Relaxed structures: Bi12SnO20

In Bi12SnO20, one O atom in 20 (3-fold site) was replaced by P, S or Se. All runs used one cell of 33 atoms, in which the atoms and the lattice relaxed.

Bi12SnO20 (I23), relaxed in PBEsol:
{"group": "I23", "cell": {"a": 10.19}, "sites": [["Bi", "24f", 0.0141, 0.3206, 0.8243], ["O", "8c", 0.1117, 0.1117, 0.1117], ["O", "8c", 0.189, 0.189, 0.811], ["O", "24f", 0.0101, 0.251, 0.3672], ["Sn", "2a", 0, 0, 0]]}

Bi12SnO20 (I23), relaxed in HSE06:
{"group": "I23", "cell": {"a": 10.284}, "sites": [["Bi", "24f", 0.0166, 0.3193, 0.8228], ["O", "8c", 0.11, 0.11, 0.11], ["O", "8c", 0.1884, 0.1884, 0.8116], ["O", "24f", 0.0123, 0.2594, 0.3658], ["Sn", "2a", 0, 0, 0]]}

P substituting for O (3-fold site) in Bi12SnO20 (I23), 1 in 20, spin-polarized, relaxed in r2SCAN:
{"group": "R3", "cell": {"a": 15.104, "c": 8.552}, "sites": [["Bi", "9b", 0.0258, 0.1868, 0.669], ["Bi", "9b", 0.0479, 0.2648, 0.096], ["Bi", "9b", 0.1087, 0.6999, 0.5489], ["Bi", "9b", 0.1686, 0.6873, 0.0023], ["O", "3a", 0, 0, 0.7645], ["O", "9b", 0.0163, 0.7054, 0.0877], ["O", "9b", 0.05, 0.3384, 0.6031], ["O", "9b", 0.059, 0.8337, 0.568], ["O", "9b", 0.083, 0.5394, 0.5508], ["O", "9b", 0.1436, 0.0741, 0.0665], ["O", "9b", 0.1644, 0.4275, 0.0862], ["P", "3a", 0, 0, 0.4069], ["Sn", "3a", 0, 0, 0.9933]]}

P substituting for O (3-fold site) in Bi12SnO20 (I23), 1 in 20, spin-polarized, relaxed in PBEsol:
{"group": "R3", "cell": {"a": 15.007, "c": 8.457}, "sites": [["Bi", "9b", 0.0242, 0.1837, 0.6668], ["Bi", "9b", 0.0456, 0.265, 0.0993], ["Bi", "9b", 0.1096, 0.6995, 0.5465], ["Bi", "9b", 0.1674, 0.6868, 0.0013], ["O", "3a", 0, 0, 0.7627], ["O", "9b", 0.0192, 0.7086, 0.0906], ["O", "9b", 0.0506, 0.338, 0.5973], ["O", "9b", 0.0556, 0.8304, 0.5733], ["O", "9b", 0.0839, 0.5392, 0.5511], ["O", "9b", 0.1454, 0.075, 0.0672], ["O", "9b", 0.1626, 0.4293, 0.0816], ["P", "3a", 0, 0, 0.4173], ["Sn", "3a", 0, 0, 0.9957]]}

P substituting for O (3-fold site) in Bi12SnO20 (I23), 1 in 20, spin-polarized, relaxed in HSE06:
{"group": "R3", "cell": {"a": 15.125, "c": 8.59}, "sites": [["Bi", "9b", 0.0266, 0.1882, 0.6687], ["Bi", "9b", 0.0491, 0.2651, 0.0926], ["Bi", "9b", 0.1078, 0.6991, 0.5507], ["Bi", "9b", 0.1693, 0.6868, 0.0037], ["O", "3a", 0, 0, 0.7659], ["O", "9b", 0.0152, 0.7029, 0.0854], ["O", "9b", 0.0476, 0.3374, 0.6062], ["O", "9b", 0.0624, 0.8356, 0.563], ["O", "9b", 0.0829, 0.5394, 0.5498], ["O", "9b", 0.1426, 0.0736, 0.0672], ["O", "9b", 0.1666, 0.4262, 0.0903], ["P", "3a", 0, 0, 0.4083], ["Sn", "3a", 0, 0, 0.9927]]}

S substituting for O (3-fold site) in Bi12SnO20 (I23), 1 in 20, relaxed in r2SCAN:
{"group": "R3", "cell": {"a": 14.921, "c": 8.657}, "sites": [["Bi", "9b", 0.023, 0.1783, 0.6691], ["Bi", "9b", 0.0474, 0.269, 0.0938], ["Bi", "9b", 0.1116, 0.6995, 0.5536], ["Bi", "9b", 0.1639, 0.6829, 0.0041], ["O", "3a", 0, 0, 0.7794], ["O", "9b", 0.0006, 0.3792, 0.2688], ["O", "9b", 0.0192, 0.6457, 0.7515], ["O", "9b", 0.0528, 0.8341, 0.5729], ["O", "9b", 0.084, 0.5385, 0.5464], ["O", "9b", 0.1476, 0.0804, 0.0655], ["O", "9b", 0.1669, 0.4317, 0.0788], ["S", "3a", 0, 0, 0.4008], ["Sn", "3a", 0, 0, 0.0063]]}

S substituting for O (3-fold site) in Bi12SnO20 (I23), 1 in 20, relaxed in PBEsol:
{"group": "R3", "cell": {"a": 14.851, "c": 8.541}, "sites": [["Bi", "9b", 0.0224, 0.177, 0.6679], ["Bi", "9b", 0.0457, 0.2682, 0.0981], ["Bi", "9b", 0.112, 0.7002, 0.5492], ["Bi", "9b", 0.1638, 0.6841, 0.0009], ["O", "3a", 0, 0, 0.7776], ["O", "9b", 0.0206, 0.6449, 0.7544], ["O", "9b", 0.0475, 0.3338, 0.5981], ["O", "9b", 0.0503, 0.8311, 0.5762], ["O", "9b", 0.0838, 0.5385, 0.5479], ["O", "9b", 0.1491, 0.0793, 0.0674], ["O", "9b", 0.1648, 0.4334, 0.0769], ["S", "3a", 0, 0, 0.4027], ["Sn", "3a", 0, 0, 0.0086]]}

S substituting for O (3-fold site) in Bi12SnO20 (I23), 1 in 20, relaxed in HSE06:
{"group": "R3", "cell": {"a": 14.93, "c": 8.73}, "sites": [["Bi", "9b", 0.0228, 0.1781, 0.6688], ["Bi", "9b", 0.0488, 0.2708, 0.0903], ["Bi", "9b", 0.1114, 0.697, 0.5576], ["Bi", "9b", 0.1632, 0.681, 0.0078], ["O", "3a", 0, 0, 0.7796], ["O", "9b", 0.0037, 0.3766, 0.2723], ["O", "9b", 0.017, 0.6453, 0.7486], ["O", "9b", 0.0564, 0.8366, 0.5692], ["O", "9b", 0.0842, 0.5376, 0.5443], ["O", "9b", 0.1466, 0.0827, 0.0631], ["O", "9b", 0.1696, 0.4306, 0.0825], ["S", "3a", 0, 0, 0.4028], ["Sn", "3a", 0, 0, 0.0038]]}

Se substituting for O (3-fold site) in Bi12SnO20 (I23), 1 in 20, relaxed in r2SCAN:
{"group": "R3", "cell": {"a": 15.06, "c": 8.595}, "sites": [["Bi", "9b", 0.0242, 0.1795, 0.667], ["Bi", "9b", 0.0452, 0.2675, 0.0969], ["Bi", "9b", 0.115, 0.6977, 0.5526], ["Bi", "9b", 0.1571, 0.6849, 0.005], ["O", "3a", 0, 0, 0.7805], ["O", "9b", 0.0011, 0.3779, 0.2699], ["O", "9b", 0.0189, 0.7079, 0.0849], ["O", "9b", 0.0565, 0.833, 0.5704], ["O", "9b", 0.084, 0.5376, 0.5478], ["O", "9b", 0.1485, 0.0824, 0.0599], ["O", "9b", 0.1672, 0.4263, 0.0848], ["Se", "3a", 0, 0, 0.3919], ["Sn", "3a", 0, 0, 0.01]]}

Se substituting for O (3-fold site) in Bi12SnO20 (I23), 1 in 20, relaxed in PBEsol:
{"group": "R3", "cell": {"a": 15.003, "c": 8.445}, "sites": [["Bi", "9b", 0.0241, 0.1789, 0.6667], ["Bi", "9b", 0.0434, 0.2663, 0.1021], ["Bi", "9b", 0.1149, 0.6992, 0.5464], ["Bi", "9b", 0.1579, 0.6873, 0.9998], ["O", "3a", 0, 0, 0.7797], ["O", "9b", 0.0187, 0.7091, 0.0881], ["O", "9b", 0.0466, 0.334, 0.5993], ["O", "9b", 0.0543, 0.8301, 0.5728], ["O", "9b", 0.0831, 0.5381, 0.5502], ["O", "9b", 0.1503, 0.0803, 0.0626], ["O", "9b", 0.1647, 0.428, 0.0829], ["Se", "3a", 0, 0, 0.3932], ["Sn", "3a", 0, 0, 0.0145]]}

Se substituting for O (3-fold site) in Bi12SnO20 (I23), 1 in 20, relaxed in HSE06:
{"group": "R3", "cell": {"a": 15.076, "c": 8.706}, "sites": [["Bi", "9b", 0.0237, 0.1784, 0.6652], ["Bi", "9b", 0.0469, 0.2705, 0.0927], ["Bi", "9b", 0.1152, 0.694, 0.5582], ["Bi", "9b", 0.1553, 0.682, 0.0101], ["O", "3a", 0, 0, 0.7804], ["O", "9b", 0.0058, 0.3748, 0.274], ["O", "9b", 0.0203, 0.6458, 0.7487], ["O", "9b", 0.0601, 0.8351, 0.5672], ["O", "9b", 0.0849, 0.5359, 0.5445], ["O", "9b", 0.1467, 0.0859, 0.0577], ["O", "9b", 0.1703, 0.4255, 0.0876], ["Se", "3a", 0, 0, 0.3964], ["Sn", "3a", 0, 0, 0.0058]]}
